Relaxed point defects in SrO3 (Aea2)

Each is one defect in a periodic cell, named by the atoms that it adds and removes. Nearby atoms may have rearranged, and its site needn't be the most stable one. Unless it was free, the lattice is the bulk crystal's, which may come from another functional.

O in place of one Sr atom (O49Sr15, charge -4), loosely relaxed in r2SCAN:
64
Lattice="5.8624 6.5334 -5.9524 5.8624 -6.5334 -5.9524 -5.8624 6.5334 -5.9524" pbc="T T T"
Sr 3.358 6.377 -14.999
Sr 5.722 3.367 -14.923
O 3.684 8.807 -14.18
O 4.635 4.962 -13.575
Sr 3.174 3.548 -12.214
O 6.221 3.152 -12.014
Sr 5.92 -0.03 -11.864
Sr 5.711 6.391 -11.932
O 2.865 6.607 -11.913
Sr 2.887 9.79 -11.918
O 2.728 1.173 -11.439
O 5.272 2.348 -11.273
O 0.937 4.333 -11.318
O 0.656 10.531 -11.257
O 8.155 0.955 -11.236
O 6.674 4.229 -11.123
O 2.107 7.558 -11.091
O 3.512 5.699 -10.978
O 0.022 0.619 -9.642
O 5.704 6.547 -9.283
O 5.859 0.04 -9.197
Sr 2.717 0.144 -9.177
Sr 0.048 3.171 -9.176
O 3.026 3.216 -9.206
O 2.855 9.856 -9.168
O 8.834 3.183 -9.109
O 0.016 6.529 -9.08
Sr 5.924 3.197 -8.928
Sr -2.971 6.464 -8.871
Sr 2.946 6.538 -8.769
O 7.918 -2.337 -8.502
O -2.382 8.822 -8.464
O 5.01 -0.81 -8.36
O 2.26 4.128 -8.359
O 5.162 5.503 -8.422
O 2.167 -2.23 -8.338
O 0.394 0.348 -8.283
O 6.768 0.793 -8.334
O 3.767 2.298 -8.335
O 3.535 8.927 -8.275
O -0.623 5.512 -8.242
O 0.621 7.528 -8.195
O 1.196 1.503 -7.77
O 5.942 -2.944 -6.306
O -2.577 6.636 -6.257
O 5.796 3.101 -6.169
O 2.697 6.381 -6.166
Sr 5.885 0.001 -6.061
Sr 2.694 2.97 -6.113
O -0.31 3.286 -6.149
Sr 2.934 -3.226 -6.03
O 2.967 -0.142 -6.047
O 5.185 -3.9 -5.544
O 3.202 5.309 -5.355
O -0.826 2.229 -5.276
O 4.974 2.212 -5.319
O 0.572 4.111 -5.341
O -2.179 5.555 -5.327
O 3.777 -1.017 -5.186
O 2.165 0.68 -5.156
O 2.835 3.277 -3.373
Sr -0.118 3.25 -3.031
O 0.656 0.941 -2.559
O 2.258 -2.405 -2.3

O in place of one Sr atom (O49Sr15, charge +1, atomic moments summing to 0.9 μB), loosely relaxed in r2SCAN:
64
Lattice="5.8624 6.5334 -5.9524 5.8624 -6.5334 -5.9524 -5.8624 6.5334 -5.9524" pbc="T T T"
O 5.859 6.531 -14.981
Sr 3.063 6.565 -14.856
O 3.656 8.926 -14.226
O 5.215 5.552 -14.112
O 5.841 3.244 -12.061
O 2.952 6.552 -12.05
Sr 2.989 3.326 -11.939
Sr 8.767 3.293 -11.935
O 2.283 0.967 -11.295
O 8.082 0.984 -11.19
O 5.148 2.281 -11.215
O 0.779 4.249 -11.23
O 6.533 4.175 -11.18
O 3.652 5.61 -11.187
O 2.231 7.481 -11.19
O 0.723 10.566 -11.234
O 5.857 -0.016 -9.136
O 3.026 3.314 -9.129
O 8.743 3.299 -9.105
O 0.008 6.53 -9.094
O 2.918 9.811 -9.106
Sr 2.796 -0.018 -8.955
Sr 0.043 3.283 -8.969
Sr -0.04 9.775 -8.953
Sr 5.879 -3.225 -8.917
Sr 5.873 3.169 -8.93
Sr 3.027 6.598 -8.929
O 2.173 -2.343 -8.256
O 5.089 -0.907 -8.285
O 6.618 0.877 -8.276
O 3.624 2.296 -8.273
O 2.293 4.244 -8.279
O -2.285 8.828 -8.254
O 8.11 -2.295 -8.245
O 0.652 0.98 -8.168
O -0.714 5.605 -8.232
O 0.752 7.447 -8.245
O 3.664 8.918 -8.236
O 5.102 5.356 -7.475
O 5.812 6.082 -6.769
O 5.873 -3.187 -6.123
O 2.937 -0.02 -6.118
O 5.926 3.103 -6.101
O -0.005 3.279 -6.121
O -2.949 6.566 -6.119
Sr 5.874 -0.003 -5.987
Sr -2.885 3.246 -5.97
Sr 2.889 3.214 -6.006
Sr 0.019 6.529 -5.967
O 2.845 6.51 -6.048
Sr 0.02 -0.005 -5.923
O 5.174 -4.092 -5.313
O 3.657 -0.953 -5.26
O 5.077 2.266 -5.266
O 0.706 4.222 -5.272
O -2.247 5.625 -5.296
O 2.248 0.922 -5.249
O -0.676 2.334 -5.242
O 3.402 5.547 -5.233
O -0.099 0.13 -3.308
O 2.872 3.245 -3.156
Sr 2.901 -0.048 -2.987
O 0.559 0.824 -2.369
O 2.161 -2.332 -2.261

O in place of one Sr atom (O49Sr15, charge -1, atomic moments summing to 0.9 μB), loosely relaxed in r2SCAN:
64
Lattice="5.8624 6.5334 -5.9524 5.8624 -6.5334 -5.9524 -5.8624 6.5334 -5.9524" pbc="T T T"
Sr 5.83 3.307 -14.863
Sr 3.069 6.547 -14.868
O 5.859 6.526 -14.809
O 3.635 8.889 -14.167
O 5.18 5.564 -13.94
O 5.89 3.222 -12.088
O 2.756 6.594 -12.078
Sr 2.875 3.285 -11.901
Sr 2.863 9.84 -11.918
Sr 5.858 0.003 -11.842
Sr 5.859 6.517 -11.659
O 3.484 5.647 -11.264
O 2.455 0.939 -11.207
O 5.117 2.349 -11.214
O -0.633 2.38 -11.17
O 6.661 4.116 -11.242
O 2.147 7.549 -11.153
O 0.646 10.643 -11.175
O 8.027 0.992 -11.129
O 0.732 4.286 -11.148
O 5.127 5.582 -9.246
O 5.854 -0.005 -9.099
O 2.924 3.198 -9.092
O 2.94 9.761 -9.106
O -0.001 6.525 -9.048
Sr 5.818 -3.186 -8.946
Sr 2.774 -0.021 -8.918
Sr 0.017 3.213 -8.916
Sr 5.904 3.195 -8.936
Sr -2.882 6.504 -8.888
Sr 2.85 6.54 -8.896
O 3.665 8.824 -8.259
O 2.237 -2.39 -8.219
O 8.06 -2.286 -8.227
O 5.076 -0.88 -8.234
O 6.628 0.88 -8.243
O 3.654 2.273 -8.232
O 2.26 4.168 -8.229
O -0.659 5.553 -8.179
O 0.643 7.506 -8.18
O -2.275 8.882 -8.223
O 0.667 0.955 -7.982
O 5.252 5.715 -7.908
O 5.894 -3.213 -6.065
O 3.061 -0.063 -6.112
O 5.819 3.184 -6.058
O -0.038 3.291 -6.133
Sr 3.03 -3.328 -5.956
Sr 5.854 0.001 -5.951
Sr 2.944 3.229 -5.961
O -2.755 6.509 -6.044
O 2.763 6.518 -6.047
O 2.335 0.873 -5.278
O -0.772 2.378 -5.269
O 0.721 4.186 -5.269
O 3.696 -1.013 -5.203
O 5.094 2.246 -5.184
O -2.151 5.515 -5.159
O 3.404 5.559 -5.244
O 2.942 -3.259 -3.152
O 0.672 0.932 -3.164
O 2.914 3.311 -3.135
O 2.209 -2.322 -2.312
O 0.594 0.598 -1.861

O in place of one Sr atom (O49Sr15, charge -3, atomic moments summing to 0.9 μB), loosely relaxed in r2SCAN:
64
Lattice="5.8624 6.5334 -5.9524 5.8624 -6.5334 -5.9524 -5.8624 6.5334 -5.9524" pbc="T T T"
Sr 5.895 3.323 -14.81
Sr 3.015 6.54 -14.829
O 5.855 6.517 -14.79
O 3.569 8.876 -14.141
O 5.152 5.578 -13.912
O 5.955 3.216 -12.136
O 2.683 6.566 -12.107
Sr 2.764 3.207 -11.933
Sr -0.007 6.521 -11.876
Sr 2.771 9.874 -11.915
Sr 5.856 -0.012 -11.827
Sr 5.863 6.524 -11.543
O 5.102 2.397 -11.279
O 6.727 4.112 -11.287
O 3.451 5.611 -11.335
O 2.551 0.911 -11.141
O 7.946 1.059 -11.052
O -0.626 2.34 -11.117
O 0.699 4.287 -11.065
O 2.151 7.537 -11.147
O -0.714 8.757 -11.065
O 0.611 10.704 -11.109
O 5.09 5.519 -9.357
O 5.855 -0.008 -9.075
O 2.868 3.157 -9.101
O 2.908 9.745 -9.104
Sr 5.89 3.265 -8.973
O -0.012 6.519 -9.044
Sr 2.828 -0.027 -8.888
Sr -0.04 3.181 -8.863
Sr 2.91 6.439 -8.866
Sr -2.934 6.609 -8.862
O 8.053 -2.292 -8.254
O 3.667 2.272 -8.254
O 3.632 8.787 -8.28
O 2.283 -2.372 -8.188
O 5.118 -0.931 -8.213
O 6.587 0.914 -8.211
O 2.168 4.091 -8.223
O -0.68 5.549 -8.177
O 0.661 7.485 -8.178
O -2.171 8.953 -8.224
O 0.693 0.926 -7.961
O 4.967 5.352 -7.956
O 3.161 -0.06 -6.157
O -0.106 3.292 -6.188
Sr 3.076 -3.363 -5.96
O 5.879 -3.215 -6.006
O 5.833 3.195 -6.002
Sr 3.08 3.292 -5.977
O -2.686 6.454 -6.014
O 2.673 6.585 -6.01
O 2.405 0.902 -5.382
O -0.878 2.398 -5.336
O 0.748 4.112 -5.334
O 3.696 -1.027 -5.194
O 3.297 5.596 -5.182
O -2.093 5.449 -5.103
O 0.776 1 -3.394
O 2.939 -3.243 -3.15
O 2.987 3.354 -3.146
Sr -0.03 3.24 -3.023
O 2.22 -2.281 -2.328
O 0.893 1.169 -1.998
